Relaxed surfaces of Ti8ON7 (Fm-3m)

Miller indices refer to the conventional cell with roughly a = 8.5 Å. A slab's termination, or an adsorbate's site, needn't be the most stable one. Unless it was free, the lattice is the bulk crystal's, which may come from another functional.

A (100) slab (14 N, 2 O and 16 Ti atoms), relaxed in r2SCAN with the first 16 atoms held:
32
Lattice="5.9981 0 0 0 5.9981 0 0 0 21.1567" pbc="T T F"
N 1.484 1.484 6.151
N 4.514 1.484 6.151
N 1.484 4.514 6.151
N 4.514 4.514 6.151
Ti 0 0 6.282
Ti 2.999 0 6.323
Ti 0 2.999 6.323
Ti 2.999 2.999 6.299
O 0 0 8.315
N 2.999 0 8.315
Ti 1.567 1.567 8.315
Ti 4.432 1.567 8.315
N 0 2.999 8.315
N 2.999 2.999 8.315
Ti 1.567 4.432 8.315
Ti 4.432 4.432 8.315
Ti 2.999 0 10.405
N 1.5 1.5 10.437
N 4.498 1.5 10.437
Ti 0 2.999 10.405
Ti 2.999 2.999 10.385
N 1.5 4.498 10.437
N 4.498 4.498 10.437
Ti 0 0 10.595
Ti 1.425 1.425 12.442
Ti 4.573 1.425 12.442
Ti 1.425 4.573 12.442
Ti 4.573 4.573 12.442
O 2.999 2.999 12.524
N 2.999 0 12.605
N 0 2.999 12.605
N 0 0 12.745

A (100) slab (14 N, 2 O and 16 Ti atoms), relaxed in r2SCAN with the first 16 atoms held:
32
Lattice="5.9981 0 0 0 5.9981 0 0 0 21.1567" pbc="T T F"
N 0 0 5.952
N 2.999 0 6.047
N 0 2.999 6.047
O 2.999 2.999 6.138
Ti 1.427 1.427 6.222
Ti 4.571 1.427 6.222
Ti 1.427 4.571 6.222
Ti 4.571 4.571 6.222
Ti 0 0 8.126
Ti 2.999 0 8.221
N 1.5 1.5 8.221
N 4.499 1.5 8.221
Ti 0 2.999 8.221
N 1.5 4.499 8.221
N 4.499 4.499 8.221
Ti 2.999 2.999 8.315
Ti 1.561 1.561 10.333
Ti 4.437 1.561 10.333
Ti 1.561 4.437 10.333
Ti 4.437 4.437 10.333
O 0 0 10.372
N 2.999 0 10.355
N 0 2.999 10.355
N 2.999 2.999 10.351
Ti 2.999 0 12.338
Ti 0 2.999 12.338
Ti 0 0 12.39
Ti 2.999 2.999 12.359
N 1.485 1.485 12.508
N 4.513 1.485 12.508
N 1.485 4.513 12.508
N 4.513 4.513 12.508

A (100) slab with H added as an adsorbate (1 H, 28 N, 4 O and 32 Ti atoms), relaxed in r2SCAN with the first 32 atoms held:
65
Lattice="5.9981 5.9981 0 -5.9981 5.9981 0 0 0 21.1567" pbc="T T F"
N 0 0 5.952
N 0 2.999 6.047
N -2.999 5.998 6.047
N 0 5.998 5.952
N 2.999 5.998 6.047
N 0 8.997 6.047
O -2.999 2.999 6.138
O 2.999 2.999 6.138
Ti -1.427 1.427 6.222
Ti 1.427 1.427 6.222
Ti -4.571 4.571 6.222
Ti -1.427 4.571 6.222
Ti 1.427 4.571 6.222
Ti 4.571 4.571 6.222
Ti -1.427 7.425 6.222
Ti 1.427 7.425 6.222
Ti 0 0 8.126
Ti 0 5.998 8.126
N -1.5 1.5 8.221
N 1.5 1.5 8.221
Ti 0 2.999 8.221
N -4.499 4.499 8.221
N -1.5 4.499 8.221
N 1.5 4.499 8.221
N 4.499 4.499 8.221
Ti -2.999 5.998 8.221
Ti 2.999 5.998 8.221
N -1.5 7.498 8.221
N 1.5 7.498 8.221
Ti 0 8.997 8.221
Ti -2.999 2.999 8.315
Ti 2.999 2.999 8.315
O 0 0 10.311
Ti -1.546 1.546 10.321
Ti 1.546 1.546 10.321
Ti -1.567 4.431 10.334
Ti 1.567 4.431 10.334
Ti -4.452 4.452 10.321
Ti 4.452 4.452 10.321
Ti -1.567 7.565 10.334
Ti 1.567 7.565 10.334
N -2.999 2.999 10.356
N 0 3.001 10.356
N 2.999 2.999 10.356
N -2.998 5.998 10.356
O 0 5.998 10.38
N 2.997 5.998 10.356
N 0 8.996 10.356
Ti 0 2.99 12.344
Ti -3.007 5.998 12.344
Ti 3.007 5.998 12.344
Ti 0 9.006 12.344
Ti -2.999 2.999 12.352
Ti 2.999 2.999 12.352
Ti 0 5.998 12.393
N -1.481 1.481 12.481
N 1.481 1.481 12.481
N -4.517 4.517 12.481
N -1.487 4.511 12.5
N 1.487 4.511 12.5
N 4.517 4.517 12.481
N -1.487 7.485 12.5
N 1.487 7.485 12.5
Ti 0 0 12.703
H 0 0 14.43

A (100) slab with H added as an adsorbate (1 H, 28 N, 4 O and 32 Ti atoms), relaxed in r2SCAN with the first 32 atoms held:
65
Lattice="5.9981 5.9981 0 -5.9981 5.9981 0 0 0 21.1567" pbc="T T F"
N -1.484 1.484 6.151
N 1.484 1.484 6.151
N -4.514 4.514 6.151
N -1.484 4.514 6.151
N 1.484 4.514 6.151
N 4.514 4.514 6.151
N -1.484 7.482 6.151
N 1.484 7.482 6.151
Ti 0 0 6.282
Ti -2.999 2.999 6.299
Ti 0 2.999 6.323
Ti 2.999 2.999 6.299
Ti -2.999 5.998 6.323
Ti 0 5.998 6.282
Ti 2.999 5.998 6.323
Ti 0 8.997 6.323
O 0 0 8.315
Ti -1.567 1.567 8.315
Ti 1.567 1.567 8.315
N -2.999 2.999 8.315
N 0 2.999 8.315
N 2.999 2.999 8.315
Ti -4.432 4.432 8.315
Ti -1.567 4.432 8.315
Ti 1.567 4.432 8.315
Ti 4.432 4.432 8.315
N -2.999 5.998 8.315
O 0 5.998 8.315
N 2.999 5.998 8.315
Ti -1.567 7.565 8.315
Ti 1.567 7.565 8.315
N 0 8.997 8.315
N -1.501 1.501 10.437
N 1.502 1.501 10.443
Ti -2.995 2.995 10.386
Ti 0.025 3.036 10.42
Ti 2.99 3.009 10.393
N -4.496 4.496 10.44
N -1.501 4.496 10.44
N 1.503 4.496 10.444
N 4.497 4.496 10.443
Ti -2.992 5.998 10.416
Ti 2.962 5.973 10.42
N -1.501 7.499 10.435
N 1.502 7.499 10.44
Ti 0 8.99 10.416
Ti -0.002 0.002 10.59
Ti 0.006 5.992 10.585
Ti -1.425 1.425 12.433
Ti -4.579 4.579 12.444
Ti -1.426 7.424 12.44
Ti 1.423 1.43 12.45
O -3 3 12.513
Ti -1.423 4.573 12.451
Ti 4.568 4.575 12.45
Ti 1.425 7.421 12.451
O -2.978 8.976 12.477
N -0.017 2.989 12.563
Ti 1.437 4.561 12.649
N -2.998 5.996 12.593
N 3.009 6.015 12.563
N 0.002 8.996 12.593
N -0.004 0.004 12.74
N 0.001 5.997 12.732
H 1.628 4.37 14.398

A (100) slab with CO added as an adsorbate (1 C, 28 N, 5 O and 32 Ti atoms), relaxed in r2SCAN with the first 32 atoms held:
66
Lattice="5.9981 5.9981 0 -5.9981 5.9981 0 0 0 21.1567" pbc="T T F"
N 0 0 5.952
N 0 2.999 6.047
N -2.999 5.998 6.047
N 0 5.998 5.952
N 2.999 5.998 6.047
N 0 8.997 6.047
O -2.999 2.999 6.138
O 2.999 2.999 6.138
Ti -1.427 1.427 6.222
Ti 1.427 1.427 6.222
Ti -4.571 4.571 6.222
Ti -1.427 4.571 6.222
Ti 1.427 4.571 6.222
Ti 4.571 4.571 6.222
Ti -1.427 7.425 6.222
Ti 1.427 7.425 6.222
Ti 0 0 8.126
Ti 0 5.998 8.126
N -1.5 1.5 8.221
N 1.5 1.5 8.221
Ti 0 2.999 8.221
N -4.499 4.499 8.221
N -1.5 4.499 8.221
N 1.5 4.499 8.221
N 4.499 4.499 8.221
Ti -2.999 5.998 8.221
Ti 2.999 5.998 8.221
N -1.5 7.498 8.221
N 1.5 7.498 8.221
Ti 0 8.997 8.221
Ti -2.999 2.999 8.315
Ti 2.999 2.999 8.315
O 0 0 10.344
Ti -1.549 1.549 10.328
Ti 1.549 1.549 10.328
Ti -4.449 4.449 10.328
Ti -1.565 4.432 10.327
Ti 1.566 4.432 10.327
Ti 4.45 4.449 10.328
Ti -1.565 7.564 10.327
Ti 1.566 7.564 10.327
N -2.999 2.999 10.353
N 0 3 10.359
N 2.999 2.999 10.353
N -2.998 5.998 10.359
O 0 5.998 10.378
N 2.998 5.998 10.359
N 0 8.996 10.359
Ti 0 2.989 12.345
Ti -3.008 5.998 12.345
Ti 3.009 5.998 12.345
Ti 0 9.007 12.345
Ti -2.999 2.999 12.353
Ti 3 2.999 12.353
Ti 0 5.998 12.389
N -1.502 1.502 12.489
N 1.503 1.503 12.489
N -4.495 4.495 12.489
N -1.482 4.515 12.496
N 1.483 4.515 12.496
N 4.496 4.495 12.489
N -1.482 7.481 12.496
N 1.483 7.481 12.496
Ti 0.001 0 12.58
C -5.99 5.992 14.679
O -5.982 5.985 15.828

A (100) slab with CO added as an adsorbate (1 C, 28 N, 5 O and 32 Ti atoms), relaxed in r2SCAN with the first 32 atoms held:
66
Lattice="5.9981 5.9981 0 -5.9981 5.9981 0 0 0 21.1567" pbc="T T F"
N -1.484 1.484 6.151
N 1.484 1.484 6.151
N -4.514 4.514 6.151
N -1.484 4.514 6.151
N 1.484 4.514 6.151
N 4.514 4.514 6.151
N -1.484 7.482 6.151
N 1.484 7.482 6.151
Ti 0 0 6.282
Ti -2.999 2.999 6.299
Ti 0 2.999 6.323
Ti 2.999 2.999 6.299
Ti -2.999 5.998 6.323
Ti 0 5.998 6.282
Ti 2.999 5.998 6.323
Ti 0 8.997 6.323
O 0 0 8.315
Ti -1.567 1.567 8.315
Ti 1.567 1.567 8.315
N -2.999 2.999 8.315
N 0 2.999 8.315
N 2.999 2.999 8.315
Ti -4.432 4.432 8.315
Ti -1.567 4.432 8.315
Ti 1.567 4.432 8.315
Ti 4.432 4.432 8.315
N -2.999 5.998 8.315
O 0 5.998 8.315
N 2.999 5.998 8.315
Ti -1.567 7.565 8.315
Ti 1.567 7.565 8.315
N 0 8.997 8.315
N -1.497 1.497 10.426
Ti -2.986 2.986 10.386
Ti -0.02 2.971 10.426
Ti 2.996 3.002 10.385
N -4.502 4.502 10.442
N -1.5 4.494 10.438
N 1.503 4.495 10.436
Ti -2.995 5.995 10.402
Ti 3.028 6.018 10.426
N -4.497 7.496 10.444
N -1.501 7.499 10.435
N 1.504 7.498 10.438
Ti 0.003 8.993 10.402
N -1.498 10.495 10.444
Ti -0.019 0.019 10.592
Ti 0.003 5.995 10.584
Ti -4.556 4.556 12.436
Ti -1.42 4.577 12.44
Ti 1.427 4.571 12.435
Ti -4.554 7.417 12.446
Ti -1.418 7.416 12.438
Ti 1.422 7.418 12.44
Ti -1.419 10.552 12.446
O -3.018 3.018 12.494
O -2.992 8.99 12.524
Ti -1.422 1.422 12.564
N 0.027 3.013 12.579
N -2.993 5.994 12.598
N 2.985 5.971 12.579
N 0.004 8.991 12.598
N -5.962 5.962 12.704
N 0.006 5.992 12.736
C -1.386 1.385 14.703
O 4.691 7.303 15.842
